Relaxed structures from a DFT study of N on O's site next to a vacancy of O in Si2N2O (Cmc21)

They can include metastable forms, forms that only their symmetry keeps from distorting, and reference structures, such as a clean host or a free molecule. Many lattices were held, and may come from another functional. Learned potentials proposed many of the starting structures, and made any amorphous part.

A supercell with the defect (33 N, 14 O and 32 Si atoms, charge -1), relaxed in r2SCAN:
79
Lattice="8.8847 5.501 0 4.4423 -8.2515 4.8559 4.4423 2.7505 -9.7118" pbc="T T T"
Si 7.341 -0.813 -7.288
Si 5.98 1.917 -7.3
Si 11.772 1.943 -7.291
Si 10.428 4.663 -7.287
O 4.389 1.579 -7.138
O 8.862 4.306 -7.023
N 6.938 0.694 -6.533
N 10.872 0.687 -6.539
N 6.345 3.428 -6.536
N 11.381 3.445 -6.53
N 15.296 3.445 -6.532
N 10.777 6.176 -6.524
Si 12.001 -1.966 -4.895
Si 6.017 -1.901 -4.859
Si 7.345 0.831 -4.856
Si 10.542 0.799 -4.86
Si 11.75 3.602 -4.854
Si 16.131 0.796 -4.842
Si 6.012 3.556 -4.846
Si 10.436 6.336 -4.84
O 8.949 1.049 -4.621
O 13.326 3.939 -4.642
O 8.828 -4.443 -4.521
N 6.361 -3.418 -4.106
N 11.39 -3.428 -4.108
N 6.953 -0.677 -4.106
N 11.063 -0.674 -4.103
N 15.603 -0.687 -4.104
N 6.445 2.073 -4.099
N 11.404 2.086 -4.1
N 10.797 4.818 -4.095
Si 10.54 -0.831 -2.464
Si 16.121 -0.84 -2.459
Si 6.027 -3.552 -2.422
Si 11.735 -3.598 -2.432
Si 7.376 -0.805 -2.439
Si 5.955 1.865 -2.417
Si 11.755 1.953 -2.421
Si 10.402 4.69 -2.417
O 8.959 -1.182 -2.301
O 13.332 1.651 -2.155
O 8.84 4.279 -2.188
N 4.44 1.387 -2.087
N 6.926 -4.823 -1.681
N 6.447 -2.051 -1.672
N 11.413 -2.078 -1.668
N 1.79 0.722 -1.689
N 7.084 0.716 -1.694
N 10.84 0.689 -1.675
N 6.302 3.435 -1.677
N 11.365 3.458 -1.671
Si 7.303 -4.693 0.003
Si 2.888 -1.9 -0.006
Si 6.044 -1.907 -0.004
Si 11.742 -1.933 0.012
Si 1.534 0.84 -0.004
Si 10.458 0.845 0.002
Si 7.323 0.867 -0.011
Si 5.744 3.539 -0.037
O 8.879 -4.374 0.235
O 4.466 -1.59 0.231
O 13.305 -1.595 0.273
O 8.896 1.2 0.301
N 6.97 -0.661 0.749
N 10.817 -0.675 0.749
N 6.322 2.068 0.747
N 11.413 2.077 0.747
N 6.908 -6.18 0.756
N 6.403 -3.421 0.751
N 11.356 -3.432 0.763
N 1.954 -0.672 0.75
Si 7.367 -6.383 2.443
Si 6.062 -3.588 2.435
Si 11.709 -3.609 2.446
Si 10.474 -0.814 2.429
O 4.473 -3.883 2.681
O 8.901 -1.125 2.693
N 7.002 -4.813 3.175
N 11.381 -2.069 3.182

A supercell with the defect (33 N, 14 O and 32 Si atoms, charge -1), relaxed in HSE06:
79
Lattice="8.8847 5.501 0 4.4423 -8.2515 4.8559 4.4423 2.7505 -9.7118" pbc="T T T"
Si 7.338 -0.811 -7.286
Si 5.982 1.919 -7.299
Si 11.769 1.944 -7.29
Si 10.432 4.666 -7.286
O 4.39 1.597 -7.148
O 8.863 4.327 -7.034
N 6.927 0.69 -6.528
N 10.882 0.683 -6.535
N 6.358 3.424 -6.532
N 11.37 3.44 -6.526
N 15.308 3.441 -6.528
N 10.792 6.173 -6.519
Si 12.001 -1.968 -4.895
Si 6.02 -1.905 -4.858
Si 7.342 0.828 -4.854
Si 10.542 0.795 -4.858
Si 11.748 3.598 -4.853
Si 16.13 0.793 -4.84
Si 6.014 3.554 -4.845
Si 10.441 6.333 -4.838
O 13.326 3.917 -4.651
O 8.947 1.031 -4.631
O 8.828 -4.458 -4.531
N 6.373 -3.416 -4.101
N 11.384 -3.425 -4.106
N 6.941 -0.674 -4.101
N 11.075 -0.672 -4.099
N 15.593 -0.685 -4.099
N 6.455 2.077 -4.092
N 11.391 2.088 -4.096
N 10.811 4.821 -4.09
Si 10.541 -0.83 -2.464
Si 16.12 -0.838 -2.459
Si 6.028 -3.552 -2.421
Si 11.734 -3.595 -2.432
Si 7.374 -0.804 -2.438
Si 5.959 1.87 -2.413
Si 11.752 1.953 -2.42
Si 10.404 4.692 -2.416
O 8.958 -1.166 -2.313
O 13.332 1.667 -2.168
O 8.84 4.297 -2.203
N 4.44 1.413 -2.084
N 6.914 -4.827 -1.676
N 6.457 -2.055 -1.668
N 11.401 -2.081 -1.664
N 1.8 0.719 -1.685
N 7.074 0.712 -1.69
N 10.849 0.685 -1.67
N 6.313 3.435 -1.671
N 11.353 3.453 -1.666
Si 7.301 -4.695 0.004
Si 2.885 -1.903 -0.005
Si 6.045 -1.91 -0.003
Si 11.741 -1.935 0.012
Si 1.536 0.839 -0.003
Si 10.46 0.842 0.004
Si 7.32 0.864 -0.009
Si 5.747 3.537 -0.037
O 8.879 -4.393 0.222
O 4.464 -1.609 0.219
O 13.307 -1.617 0.261
O 8.895 1.18 0.294
N 6.898 -6.176 0.763
N 6.414 -3.419 0.755
N 11.344 -3.428 0.767
N 1.964 -0.668 0.755
N 6.956 -0.658 0.753
N 10.831 -0.672 0.754
N 6.33 2.072 0.75
N 11.4 2.081 0.752
Si 7.364 -6.377 2.447
Si 6.063 -3.586 2.436
Si 11.707 -3.605 2.447
Si 10.476 -0.812 2.43
O 4.472 -3.865 2.668
O 8.901 -1.108 2.678
N 6.992 -4.813 3.181
N 11.371 -2.071 3.187

A supercell with the defect (33 N, 14 O and 32 Si atoms, charge -1), relaxed in PBEsol:
79
Lattice="8.8847 5.501 0 4.4423 -8.2515 4.8559 4.4423 2.7505 -9.7118" pbc="T T T"
Si 7.343 -0.817 -7.29
Si 5.97 1.912 -7.305
Si 11.776 1.939 -7.293
Si 10.42 4.656 -7.291
O 4.382 1.542 -7.136
O 8.86 4.262 -7.009
N 6.948 0.698 -6.54
N 10.853 0.691 -6.549
N 6.324 3.43 -6.542
N 11.397 3.449 -6.538
N 15.278 3.448 -6.542
N 10.752 6.178 -6.531
Si 12.019 -1.968 -4.902
Si 6.011 -1.895 -4.863
Si 7.348 0.835 -4.858
Si 10.543 0.802 -4.862
Si 11.753 3.61 -4.856
Si 16.128 0.796 -4.845
Si 6.007 3.563 -4.846
Si 10.432 6.343 -4.84
O 8.951 1.071 -4.598
O 13.325 3.978 -4.622
O 8.822 -4.428 -4.496
N 6.343 -3.42 -4.115
N 11.396 -3.427 -4.115
N 6.967 -0.68 -4.114
N 11.074 -0.674 -4.112
N 15.589 -0.69 -4.113
N 6.423 2.069 -4.103
N 11.421 2.086 -4.108
N 10.779 4.816 -4.102
Si 10.545 -0.836 -2.472
Si 16.116 -0.847 -2.468
Si 6.025 -3.557 -2.424
Si 11.737 -3.606 -2.435
Si 7.386 -0.809 -2.443
Si 5.95 1.86 -2.414
Si 11.761 1.949 -2.423
Si 10.398 4.688 -2.417
O 8.966 -1.217 -2.297
O 8.843 4.245 -2.165
O 13.334 1.62 -2.132
N 4.441 1.362 -2.036
N 6.942 -4.824 -1.688
N 11.438 -2.076 -1.675
N 6.439 -2.048 -1.68
N 1.771 0.731 -1.699
N 7.105 0.722 -1.704
N 10.825 0.691 -1.684
N 6.288 3.438 -1.687
N 11.383 3.463 -1.679
Si 7.31 -4.688 0.001
Si 2.896 -1.894 -0.008
Si 6.043 -1.901 -0.007
Si 11.75 -1.926 0.01
Si 1.527 0.845 -0.006
Si 7.328 0.874 -0.013
Si 10.453 0.851 -0.002
Si 5.724 3.536 -0.045
O 8.88 -4.331 0.26
O 4.469 -1.556 0.251
O 13.307 -1.552 0.3
O 8.896 1.236 0.321
N 6.384 -3.426 0.742
N 1.942 -0.672 0.742
N 6.99 -0.663 0.739
N 10.798 -0.678 0.739
N 6.307 2.066 0.739
N 11.43 2.075 0.738
N 6.936 -6.187 0.75
N 11.38 -3.436 0.755
Si 7.375 -6.387 2.446
Si 6.055 -3.592 2.432
Si 11.717 -3.614 2.445
Si 10.469 -0.819 2.425
O 4.47 -3.914 2.703
O 8.901 -1.161 2.716
N 7.016 -4.81 3.165
N 11.4 -2.066 3.172

A supercell with the defect (33 N, 14 O and 32 Si atoms, charge -1), relaxed in RPBE:
79
Lattice="8.8847 5.501 0 4.4423 -8.2515 4.8559 4.4423 2.7505 -9.7118" pbc="T T T"
Si 7.35 -0.826 -7.29
Si 5.963 1.903 -7.306
Si 11.781 1.931 -7.294
Si 10.412 4.645 -7.291
O 4.378 1.492 -7.126
O 8.858 4.207 -6.995
N 10.826 0.695 -6.558
N 6.297 3.434 -6.55
N 15.251 3.453 -6.551
N 6.972 0.702 -6.55
N 11.421 3.454 -6.546
N 10.721 6.182 -6.539
Si 12.028 -1.963 -4.904
Si 6.002 -1.883 -4.864
Si 7.354 0.845 -4.86
Si 10.542 0.813 -4.863
Si 11.758 3.623 -4.857
Si 16.127 0.807 -4.846
Si 6.002 3.572 -4.847
Si 10.424 6.353 -4.84
O 8.954 1.12 -4.578
O 13.323 4.035 -4.607
O 8.818 -4.383 -4.482
N 11.412 -3.431 -4.12
N 6.992 -0.683 -4.123
N 11.069 -0.672 -4.118
N 15.594 -0.688 -4.119
N 6.399 2.064 -4.113
N 11.45 2.086 -4.116
N 15.199 2.082 -4.123
N 10.749 4.812 -4.11
Si 16.115 -0.856 -2.469
Si 10.545 -0.843 -2.472
Si 6.021 -3.564 -2.424
Si 11.742 -3.616 -2.435
Si 7.394 -0.815 -2.445
Si 5.94 1.848 -2.416
Si 11.769 1.943 -2.423
Si 10.392 4.681 -2.416
O 8.97 -1.262 -2.286
O 13.336 1.571 -2.113
O 8.843 4.201 -2.14
N 4.442 1.309 -2.033
N 6.969 -4.819 -1.697
N 11.466 -2.073 -1.682
N 6.419 -2.044 -1.686
N 1.751 0.737 -1.708
N 7.126 0.727 -1.713
N 10.804 0.696 -1.692
N 6.261 3.441 -1.698
N 11.409 3.469 -1.687
Si 7.318 -4.679 -0.001
Si 2.903 -1.886 -0.008
Si 6.04 -1.893 -0.006
Si 11.757 -1.917 0.011
Si 1.52 0.853 -0.009
Si 7.334 0.883 -0.015
Si 10.447 0.86 -0.003
O 8.881 -4.277 0.278
O 4.471 -1.507 0.271
O 13.306 -1.495 0.319
O 8.897 1.287 0.332
N 6.965 -6.193 0.738
N 6.359 -3.431 0.735
N 11.41 -3.441 0.747
N 1.918 -0.678 0.733
N 7.017 -0.667 0.731
N 10.768 -0.684 0.73
N 6.287 2.06 0.734
N 11.457 2.069 0.73
Si 7.387 -6.398 2.444
Si 6.051 -3.603 2.433
Si 11.722 -3.623 2.446
Si 10.46 -0.828 2.424
O 4.471 -3.967 2.725
O 8.899 -1.213 2.735
N 7.044 -4.807 3.154
N 11.422 -2.061 3.164
Si 10.155 -4.71 4.809
